Relaxed structures: Fd-3m C(111) on P-3m1 Sm2O2S(0001)

9 cells of C(111) on 4 of Sm2O2S(0001), with [1-10] along [11-20]; the film is strained by +3.1% and +3.1% in the plane and −0.4% along its normal. The learned potential PET-MAD placed the film on the substrate, for up to three pairs of terminations. DFT then relaxed up to 6 Å on each side of the interface, with the rest of the substrate held and the rest of the film rigid, and the same atoms of each slab alone.

The interface (C126H9O24S12Sm24), relaxed in r2SCAN+rVV10:
195
Lattice="7.7838 0 0 -3.8919 6.741 0 0 0 48" pbc="T T F"
O -0.001 2.246 7.205
O 3.891 2.246 7.205
O -1.946 5.616 7.205
O 1.945 5.616 7.205
Sm 1.945 1.122 7.76
Sm 5.837 1.122 7.76
Sm -0.001 4.492 7.76
Sm 3.891 4.492 7.76
S 3.889 0.001 9.61
S 7.781 0.001 9.61
S 1.944 3.371 9.61
S 5.835 3.371 9.61
Sm -0.004 2.245 11.456
Sm 3.888 2.245 11.456
Sm -1.95 5.616 11.456
Sm 1.942 5.616 11.456
O 1.946 1.123 11.992
O 5.838 1.123 11.992
O 0 4.494 11.992
O 3.892 4.494 11.992
O 0 2.247 13.727
O 3.892 2.247 13.727
O -1.946 5.617 13.727
O 1.946 5.617 13.727
Sm 1.946 1.123 14.33
Sm 5.838 1.123 14.33
Sm 0 4.494 14.33
Sm 3.892 4.494 14.33
S 0 0 16.219
S 3.892 0 16.219
S -1.946 3.37 16.219
S 1.946 3.37 16.219
Sm 0 2.247 18.109
Sm 3.892 2.247 18.109
Sm -1.946 5.617 18.109
Sm 1.946 5.617 18.109
O 1.946 1.123 18.712
O 5.838 1.123 18.712
O 0 4.494 18.712
O 3.892 4.494 18.712
O 0 2.247 20.447
O 3.892 2.247 20.447
O -1.946 5.617 20.447
O 1.946 5.617 20.447
Sm 1.942 1.126 21.042
Sm 5.842 1.126 21.042
Sm 0 4.49 21.042
Sm 3.892 4.494 21.056
S 3.892 0.001 22.866
S 0 0.145 22.959
S -1.821 3.299 22.959
S 1.821 3.299 22.959
Sm 3.892 2.336 24.682
Sm -2.021 5.575 24.682
Sm 2.022 5.576 24.682
O 3.892 4.496 24.894
Sm 0.001 2.248 25.117
O 2.365 0.884 25.691
O 5.421 0.885 25.692
O 0.001 4.979 25.692
C 2.55 0.777 27.11
C 5.235 0.778 27.111
C 0.004 5.194 27.111
C -0.002 0.748 27.199
C -1.299 3.003 27.198
C 1.303 3 27.198
C 3.892 2.992 27.197
C -2.589 5.249 27.198
C 2.589 5.249 27.2
C 3.893 4.496 27.509
C 1.278 0 27.637
C 3.892 0.003 27.554
C 0.002 2.251 27.637
C 2.589 2.266 27.638
C 5.197 2.269 27.635
C -1.308 4.485 27.636
C 1.311 4.48 27.639
C 2.613 6.74 27.638
C 1.296 0 29.201
C 3.893 0.001 29.155
C 6.485 0.005 29.203
C 2.59 2.248 29.203
C 5.192 2.245 29.198
C 0.003 2.25 29.221
C -1.296 4.495 29.199
C 1.294 4.49 29.203
C 3.896 4.494 29.197
C 1.298 1.494 29.702
C 3.891 1.501 29.689
C 6.488 1.501 29.702
C -0.003 3.748 29.703
C 2.596 3.747 29.69
C 5.194 3.743 29.691
C -1.297 5.993 29.69
C 1.298 5.99 29.69
C 3.89 5.994 29.69
C 1.298 1.497 31.239
C 3.893 1.497 31.239
C 6.488 1.497 31.239
C 0.001 3.744 31.239
C 2.596 3.744 31.239
C 5.19 3.744 31.239
C -1.296 5.991 31.239
C 1.298 5.991 31.239
C 3.893 5.991 31.239
C 0.001 0.748 31.75
C 2.596 0.748 31.75
C 5.19 0.748 31.75
C -1.296 2.995 31.75
C 1.298 2.995 31.75
C 3.893 2.995 31.75
C -2.594 5.242 31.75
C 0.001 5.242 31.75
C 2.596 5.242 31.75
C 0.001 0.748 33.286
C 2.596 0.748 33.286
C 5.19 0.748 33.286
C -1.296 2.995 33.286
C 1.298 2.995 33.286
C 3.893 2.995 33.286
C -2.594 5.242 33.286
C 0.001 5.242 33.286
C 2.596 5.242 33.286
C 0.001 2.246 33.798
C 2.596 2.246 33.798
C 5.19 2.246 33.798
C -1.296 4.493 33.798
C 1.298 4.493 33.798
C 3.893 4.493 33.798
C -2.594 6.74 33.798
C 0.001 6.74 33.798
C 2.596 6.74 33.798
C 0.001 2.246 35.334
C 2.596 2.246 35.334
C 5.19 2.246 35.334
C -1.296 4.493 35.334
C 1.298 4.493 35.334
C 3.893 4.493 35.334
C -2.594 6.74 35.334
C 0.001 6.74 35.334
C 2.596 6.74 35.334
C 1.298 1.497 35.846
C 3.893 1.497 35.846
C 6.488 1.497 35.846
C 0.001 3.744 35.846
C 2.596 3.744 35.846
C 5.19 3.744 35.846
C -1.296 5.991 35.846
C 1.298 5.991 35.846
C 3.893 5.991 35.846
C 1.298 1.497 37.378
C 3.893 1.497 37.378
C 6.488 1.497 37.378
C 0.001 3.744 37.378
C 2.596 3.744 37.378
C 5.19 3.744 37.378
C -1.296 5.991 37.378
C 1.299 5.991 37.378
C 3.893 5.991 37.378
C 0.001 0.748 37.889
C 2.596 0.748 37.889
C 5.191 0.748 37.889
C -1.296 2.995 37.889
C 1.298 2.995 37.889
C 3.893 2.995 37.889
C -2.593 5.242 37.889
C 0.001 5.242 37.889
C 2.596 5.242 37.889
C 0.002 0.748 39.427
C 2.596 0.748 39.427
C 5.191 0.748 39.427
C -1.296 2.995 39.427
C 1.299 2.995 39.427
C 3.893 2.995 39.427
C -2.593 5.242 39.427
C 0.002 5.242 39.427
C 2.596 5.242 39.427
C 0.001 2.246 39.908
C 2.596 2.246 39.908
C 5.191 2.246 39.908
C -1.296 4.493 39.908
C 1.299 4.493 39.908
C 3.893 4.493 39.908
C -2.593 6.74 39.908
C 0.001 6.74 39.908
C 2.596 6.74 39.908
H 0.003 2.246 41.007
H 2.597 2.246 41.007
H 5.192 2.246 41.007
H -1.295 4.493 41.007
H 1.3 4.493 41.007
H 3.895 4.493 41.007
H -2.592 6.74 41.007
H 0.003 6.74 41.007
H 2.597 6.74 41.007

The strained slab of Fd-3m C(111) alone (C126H9), relaxed in r2SCAN+rVV10:
135
Lattice="7.7838 0 0 -3.8919 6.741 0 0 0 26.88" pbc="T T F"
C 0.012 0.75 6.627
C 2.607 0.748 6.627
C 5.203 0.749 6.627
C -1.288 2.996 6.627
C 1.306 2.997 6.627
C 3.901 2.994 6.628
C -2.587 5.243 6.628
C 0.009 5.243 6.627
C 2.605 5.241 6.628
C 1.309 0 6.897
C 3.905 0 6.895
C 0.009 2.248 6.898
C 2.603 2.246 6.896
C 5.199 2.247 6.897
C -1.289 4.495 6.895
C 1.306 4.495 6.897
C 3.901 4.492 6.897
C 2.608 6.74 6.895
C 1.3 0.008 8.566
C 3.891 0.011 8.563
C 6.483 0.003 8.564
C 0 2.253 8.568
C 2.597 2.256 8.564
C 5.193 2.255 8.566
C -1.297 4.501 8.563
C 1.299 4.5 8.566
C 3.894 4.506 8.565
C 1.3 1.506 9.053
C 3.895 1.509 9.054
C 6.488 1.501 9.054
C 0.001 3.752 9.053
C 2.599 3.753 9.054
C 5.189 3.753 9.053
C -1.294 5.998 9.054
C 1.293 5.998 9.054
C 3.892 6.003 9.053
C 1.301 1.505 10.603
C 3.895 1.505 10.603
C 6.49 1.505 10.603
C 0.003 3.752 10.603
C 2.598 3.752 10.603
C 5.193 3.752 10.603
C -1.294 5.999 10.603
C 1.301 5.999 10.603
C 3.895 5.999 10.603
C 0.003 0.756 11.115
C 2.598 0.756 11.115
C 5.193 0.756 11.115
C -1.294 3.003 11.115
C 1.301 3.003 11.115
C 3.895 3.003 11.115
C -2.591 5.25 11.115
C 0.004 5.25 11.115
C 2.598 5.25 11.115
C 0.003 0.756 12.65
C 2.598 0.756 12.65
C 5.193 0.756 12.65
C -1.294 3.003 12.65
C 1.301 3.003 12.65
C 3.895 3.003 12.65
C -2.591 5.25 12.65
C 0.004 5.25 12.65
C 2.598 5.25 12.65
C 1.301 0.007 13.162
C 3.895 0.007 13.162
C 6.49 0.007 13.162
C 0.003 2.254 13.162
C 2.598 2.254 13.162
C 5.193 2.254 13.162
C -1.294 4.501 13.162
C 1.301 4.501 13.162
C 3.895 4.501 13.162
C 1.301 0.007 14.698
C 3.895 0.007 14.698
C 6.49 0.007 14.698
C 0.003 2.254 14.698
C 2.598 2.254 14.698
C 5.193 2.254 14.698
C -1.294 4.501 14.698
C 1.301 4.501 14.698
C 3.895 4.501 14.698
C 1.301 1.505 15.21
C 3.895 1.505 15.21
C 6.49 1.505 15.21
C 0.003 3.752 15.21
C 2.598 3.752 15.21
C 5.193 3.752 15.21
C -1.294 5.999 15.21
C 1.301 5.999 15.21
C 3.895 5.999 15.21
C 1.301 1.505 16.743
C 3.896 1.505 16.743
C 6.49 1.505 16.743
C 0.004 3.752 16.743
C 2.598 3.752 16.743
C 5.193 3.752 16.743
C -1.294 5.999 16.743
C 1.301 5.999 16.743
C 3.896 5.999 16.743
C 0.004 0.756 17.253
C 2.598 0.756 17.253
C 5.193 0.756 17.253
C -1.294 3.003 17.253
C 1.301 3.003 17.253
C 3.896 3.003 17.253
C -2.591 5.25 17.253
C 0.004 5.25 17.253
C 2.598 5.25 17.253
C 0.004 0.756 18.792
C 2.599 0.756 18.792
C 5.193 0.756 18.792
C -1.293 3.003 18.792
C 1.301 3.003 18.792
C 3.896 3.003 18.792
C -2.591 5.25 18.792
C 0.004 5.25 18.792
C 2.599 5.25 18.792
C 1.301 0.007 19.273
C 3.896 0.007 19.273
C 6.49 0.007 19.273
C 0.004 2.254 19.273
C 2.598 2.254 19.273
C 5.193 2.254 19.273
C -1.294 4.501 19.273
C 1.301 4.501 19.273
C 3.896 4.501 19.273
H 1.302 0.007 20.371
H 3.897 0.007 20.371
H 6.492 0.007 20.371
H 0.005 2.254 20.371
H 2.6 2.254 20.371
H 5.194 2.254 20.371
H -1.292 4.501 20.371
H 1.302 4.501 20.371
H 3.897 4.501 20.371
